Relaxed point defects in LiNaSe2Bi2Te2 (R-3m)

Each is one defect in a periodic cell, named by the atoms that it adds and removes. Nearby atoms may have rearranged, and its site needn't be the most stable one. Unless it was free, the lattice is the bulk crystal's, which may come from another functional.

One Bi vacancy (Bi15Li8Na8Se16Te16, net moment 0.7 μB), relaxed in r2SCAN+rVV10:
63
Lattice="8.5484 7.4031 0 -8.5484 7.4031 0 0 19.7417 14.1329" pbc="T T T"
Li -4.308 7.458 0.031
Li 4.308 7.458 0.031
Li -2.106 11.067 0.018
Li 2.106 11.067 0.018
Li -1.981 3.837 0.227
Li 1.981 3.837 0.227
Li 0 7.262 0.154
Se 0 2.058 1.349
Se -2.354 6.355 1.368
Se 2.354 6.355 1.368
Se 0 9.87 1.508
Se -4.424 9.972 1.505
Se 4.424 9.972 1.505
Se -2.242 13.465 1.584
Se 2.242 13.465 1.584
Bi -4.364 12.443 3.029
Bi 4.364 12.443 3.029
Bi -2.035 16.053 3.13
Bi 2.035 16.053 3.13
Bi -2.163 8.596 3.173
Bi 2.163 8.596 3.173
Bi 0 12.209 3.302
Te -1.409 18.653 4.814
Te 1.409 18.653 4.814
Te 0 7.455 4.966
Te -2.204 11.1 5.097
Te 2.204 11.1 5.097
Te 0 14.745 5.087
Te -4.299 14.845 5.101
Te 4.299 14.845 5.101
Na 0 9.876 7.025
Na -2.106 20.98 7.04
Na 2.106 20.98 7.04
Na -2.153 13.547 7.071
Na 2.153 13.547 7.071
Na -4.209 17.262 7.073
Na 4.209 17.262 7.073
Na 0 17.159 7.205
Te -2.151 16.001 9.075
Te 2.151 16.001 9.075
Te -4.275 19.707 9.073
Te 4.275 19.707 9.073
Te 0 19.756 9.083
Te -2.114 23.442 9.114
Te 2.114 23.442 9.114
Te 0 27.135 9.136
Bi -2.15 18.498 10.982
Bi 2.15 18.498 10.982
Bi -4.285 22.205 10.989
Bi 0 22.19 10.977
Bi 4.285 22.205 10.989
Bi -2.153 25.897 10.997
Bi 2.153 25.897 10.997
Bi 0 29.598 10.991
Se -2.178 20.908 12.616
Se 2.178 20.908 12.616
Se -4.307 24.633 12.608
Se 4.307 24.633 12.608
Se -2.125 28.41 12.627
Se 2.125 28.41 12.627
Se 0 24.671 12.677
Se 0 32.114 12.671
Li 0 19.762 13.92
